Relaxed point defects in Ca2Bi2O5 (P-1)

Each is one defect in a periodic cell, named by the atoms that it adds and removes. Nearby atoms may have rearranged, and its site needn't be the most stable one. Unless it was free, the lattice is the bulk crystal's, which may come from another functional.

Bi in place of one O atom (Bi13Ca12O29, charge -1), loosely relaxed in r2SCAN:
54
Lattice="10.1114 0.036 0.0249 -0.625 10.1455 0.0053 -4.7661 -3.4597 8.722" pbc="T T T"
Ca 8.424 0.784 0.101
O 3.442 0.871 0.08
O 6.176 9.209 0.132
Bi 2.65 5.761 0.154
O 7.292 6.501 0.468
O 8.775 4.066 0.665
O 3.197 8.166 0.668
O 0.357 0.647 1.063
Ca 5.423 1.117 1.236
Ca -0.655 6.446 1.409
Ca 2.017 2.138 1.569
Bi 6.136 7.916 1.757
O 0.701 8.219 1.957
O 7.476 1.605 2.071
O 2.275 5.556 2.21
O 4.161 2.644 2.402
O 8.081 8.391 2.388
Bi 2.809 8.443 2.719
O 5.423 -0.518 2.813
Bi 0.248 -0.364 2.869
Ca -1.59 3.38 2.9
Bi 4.577 4.607 2.916
O 2.513 0.211 3.069
O -0.68 5.411 3.431
O 0.876 2.575 3.691
O 6.559 4.535 3.779
Bi 6.978 0.611 4.075
Ca 1.306 4.856 4.178
Ca 3.413 1.785 4.49
Bi -2.217 6.389 4.688
O 3.624 4.151 4.803
O -1.872 2.391 5.06
O 5.464 1.561 5.268
Bi 0.112 1.988 5.592
Bi 4.065 6.555 5.638
Ca 6.332 3.57 5.873
O 1.846 6.326 5.889
Bi 1.936 -1.727 5.973
Bi 6.7 -1.576 6.102
O -0.687 7.46 6.071
O 0.544 3.862 6.327
O -2.489 5.247 6.496
O 4.004 -1.76 6.666
O 2.803 1.523 6.752
Ca 2.62 4.125 7.217
Bi -1.064 -0.988 7.437
Ca 5.212 0.728 7.449
O 4.388 5.531 7.432
Ca -0.47 5.604 7.475
O 1.678 -1.431 8.038
O -4.025 2.85 8.172
Ca -3.64 5.823 8.475
O -2.763 0.245 8.606
Bi 2.093 0.951 8.658

Bi in place of one O atom (Bi13Ca12O29, charge +2, atomic moments summing to 0.7 μB), loosely relaxed in r2SCAN:
54
Lattice="10.1114 0.036 0.0249 -0.625 10.1455 0.0053 -4.7661 -3.4597 8.722" pbc="T T T"
O 6.061 9.291 0.04
Bi 2.521 5.579 0.108
O 7.26 6.53 0.214
Ca 8.506 0.677 0.265
O 3.102 7.959 0.625
O 8.676 4.116 0.748
O 0.638 0.742 1.003
Ca 5.415 1.192 1.202
Ca -0.815 6.372 1.403
Bi 6.102 7.909 1.59
Ca 1.905 2.593 1.804
O 1.995 5.064 2.057
O 0.67 8.083 2.103
O 8.03 8.456 2.249
O 7.447 1.414 2.324
O 4.138 2.692 2.441
O 5.397 -0.579 2.747
Bi 2.849 8.377 2.726
Bi 0.33 -0.345 2.876
Ca -1.645 3.329 2.934
Bi 4.546 4.657 2.943
O 2.543 0.112 3.173
O -0.919 5.439 3.476
O 6.536 4.535 3.671
O 0.856 2.723 3.797
Bi 6.968 0.394 4.129
Ca 1.139 5.157 4.237
Ca 3.395 1.811 4.497
Bi -2.335 6.493 4.573
O 3.783 4.291 4.938
O -1.934 2.264 5.046
O 5.462 1.422 5.22
Bi 0.078 2.177 5.68
Ca 6.329 3.493 5.726
Bi 4.333 6.569 5.714
O -0.583 7.287 5.685
O 2.24 6.568 5.774
Bi 2.447 -1.372 6.106
O 0.422 4.146 6.258
O -2.821 5.456 6.44
Bi -0.601 -0.966 6.571
O 2.742 1.093 6.678
O 4.588 -1.566 6.752
Ca 2.484 4.454 7.175
Ca 4.996 0.751 7.412
Ca -0.696 5.723 7.467
Bi -3.111 -1.987 7.569
O 4.329 5.721 7.594
O -4.096 2.864 8.136
O 2.049 -1.426 8.158
O -1.107 -2.386 8.389
O -3.167 -0.013 8.406
Ca -3.8 5.2 8.585
Bi 2.002 0.937 8.682

Bi in place of one O atom (Bi13Ca12O29, charge +4, atomic moments summing to 0.7 μB), loosely relaxed in r2SCAN:
54
Lattice="10.1114 0.036 0.0249 -0.625 10.1455 0.0053 -4.7661 -3.4597 8.722" pbc="T T T"
Bi 2.615 5.593 0.061
Ca 8.244 0.735 0.422
O 7.603 6.566 0.377
O 3.173 7.822 0.578
O 8.755 3.987 0.705
O 0.392 1.023 1.084
Ca 5.121 1.104 1.394
Ca -0.445 6.127 1.421
Bi 6.275 7.94 1.675
Ca 1.85 2.736 1.767
O 1.805 5.128 1.937
O 0.645 8.153 1.933
O 7.938 9.113 2.195
O 7.158 1.574 2.346
O 4.049 2.809 2.42
Bi 2.864 8.327 2.659
O 5.453 -0.75 2.769
Bi 0.433 -0.286 2.813
O 2.726 0.149 2.872
Ca -1.682 3.339 2.921
Bi 4.609 4.731 2.882
O 6.564 4.617 3.629
O -0.821 5.429 3.579
O 1.052 2.625 3.87
Bi 7.017 0.41 4.095
Ca 1.25 4.99 4.276
Ca 3.36 1.788 4.446
Bi -2.258 6.505 4.616
O 3.803 4.428 4.886
O -1.859 2.244 4.974
O 5.456 1.411 5.134
Ca 6.385 3.456 5.635
Bi 4.268 6.567 5.624
Bi 0.133 2.089 5.686
O 2.162 6.521 5.804
O -0.556 7.52 5.819
Bi 2.313 -1.52 6.096
O 0.541 4.011 6.326
O -2.648 5.377 6.363
O 2.75 1.254 6.705
O 4.381 -1.59 6.901
Bi -0.772 -1.076 7.098
Ca 5.001 0.758 7.304
Ca 2.619 4.382 7.261
Ca -0.565 5.658 7.455
O 4.453 5.785 7.527
Bi -3.545 -2.124 7.792
O 1.521 -1.518 8.045
O -3.975 2.818 7.997
O -3.074 -0.078 8.235
Ca -3.674 5.067 8.432
O -1.391 -2.535 8.531
Bi 2.119 1.108 8.728
O 1.321 5.714 8.74

Bi in place of one Ca atom (Bi13Ca11O30, charge +3), loosely relaxed in r2SCAN:
54
Lattice="10.1114 0.036 0.0249 -0.625 10.1455 0.0053 -4.7661 -3.4597 8.722" pbc="T T T"
Bi 6.989 4.576 0.033
Bi 2.627 5.638 0.117
O 6.192 9.232 0.111
Ca 8.34 0.895 0.261
O 7.652 6.634 0.585
O 8.837 3.898 0.712
O 3.196 8.268 0.72
O 0.314 0.728 1.218
Ca 5.163 1.062 1.279
Ca -0.339 6.093 1.449
Ca 1.921 2.378 1.571
Bi 6.191 7.943 1.723
O 1.899 5.258 2.037
O 0.559 8.157 2.091
O 7.223 1.471 2.353
O 4.089 2.731 2.394
Bi 2.757 8.351 2.772
O 5.448 -0.688 2.947
O 2.636 0.178 2.944
O 8.268 -1.128 2.958
Bi 0.372 -0.27 3.033
Ca -1.598 3.233 2.993
Bi 4.622 4.626 3.062
O -0.765 5.315 3.634
O 6.62 4.422 3.742
O 1.013 2.505 3.855
Bi 6.977 0.317 4.086
Ca 1.348 4.889 4.275
Ca 3.423 1.791 4.481
Bi -2.273 6.361 4.636
O -1.825 1.84 4.989
O 3.826 4.166 4.981
O 5.522 1.321 5.178
O -3.061 -1.157 5.68
O 2.138 6.553 5.741
Bi 0.278 1.986 5.763
Ca 6.342 3.403 5.813
Bi 4.259 7.027 5.769
O -0.74 7.417 5.947
Bi 1.9 -1.626 6.109
O 0.616 3.938 6.364
O -2.632 5.277 6.485
O 4.09 -1.501 6.838
O 2.801 1.571 6.772
Bi -1.375 -1.001 7.054
Ca 2.806 4.272 7.242
Ca 5.242 0.429 7.31
Ca -0.489 5.59 7.45
O 4.396 5.97 7.551
O -3.97 2.845 8.085
O 1.521 -1.447 8.153
O -2.791 0.159 8.339
O -1.667 -2.501 8.528
Bi -3.673 5.801 8.558

Bi in place of one Ca atom (Bi13Ca11O30, charge +1), loosely relaxed in r2SCAN:
54
Lattice="10.1114 0.036 0.0249 -0.625 10.1455 0.0053 -4.7661 -3.4597 8.722" pbc="T T T"
O 3.339 0.949 0.018
Bi 2.531 5.67 0.108
O 6.17 9.307 0.092
Ca 8.397 0.922 0.217
O 7.457 6.565 0.257
O 8.654 3.906 0.696
O 3.223 8.17 0.671
O 0.334 0.768 1.191
Ca 5.307 1.101 1.324
Bi -0.63 6.432 1.48
Ca 1.972 2.302 1.612
Bi 6.16 7.884 1.594
O 0.696 8.225 1.927
O 1.863 5.398 2.069
O 8.14 8.322 2.315
O 7.381 1.422 2.359
O 4.123 2.741 2.423
Bi 2.847 8.385 2.714
O 5.516 -0.697 2.876
Bi 0.323 -0.328 2.92
O 2.585 0.162 3.036
Ca -1.659 3.317 2.964
Bi 4.534 4.666 3.076
O -0.824 5.459 3.57
O 6.532 4.481 3.716
O 0.922 2.587 3.8
Bi 7.049 0.368 4.185
Ca 1.285 4.958 4.256
Ca 3.406 1.779 4.52
Bi -2.374 6.447 4.728
O 3.723 4.131 4.962
O -1.875 2.272 5.073
O 5.514 1.343 5.215
Bi 0.139 2.088 5.706
Ca 6.311 3.463 5.816
O 2.099 6.553 5.782
Bi 4.424 7.103 5.846
O -0.786 7.456 5.938
Bi 1.928 -1.635 6.076
O -3.158 -1.944 6.258
O 0.578 4.012 6.334
O -2.607 5.264 6.462
O 2.773 1.247 6.677
O 4.078 -1.462 6.814
Ca 2.718 4.514 7.137
Bi -1.465 -1.132 7.191
Ca 5.124 0.517 7.382
Ca -0.551 5.65 7.474
O 4.407 5.975 7.572
O 1.551 -1.393 8.129
O -4.094 2.829 8.082
O -2.894 0.152 8.424
Ca -3.644 5.905 8.525
Bi 2.043 0.986 8.608
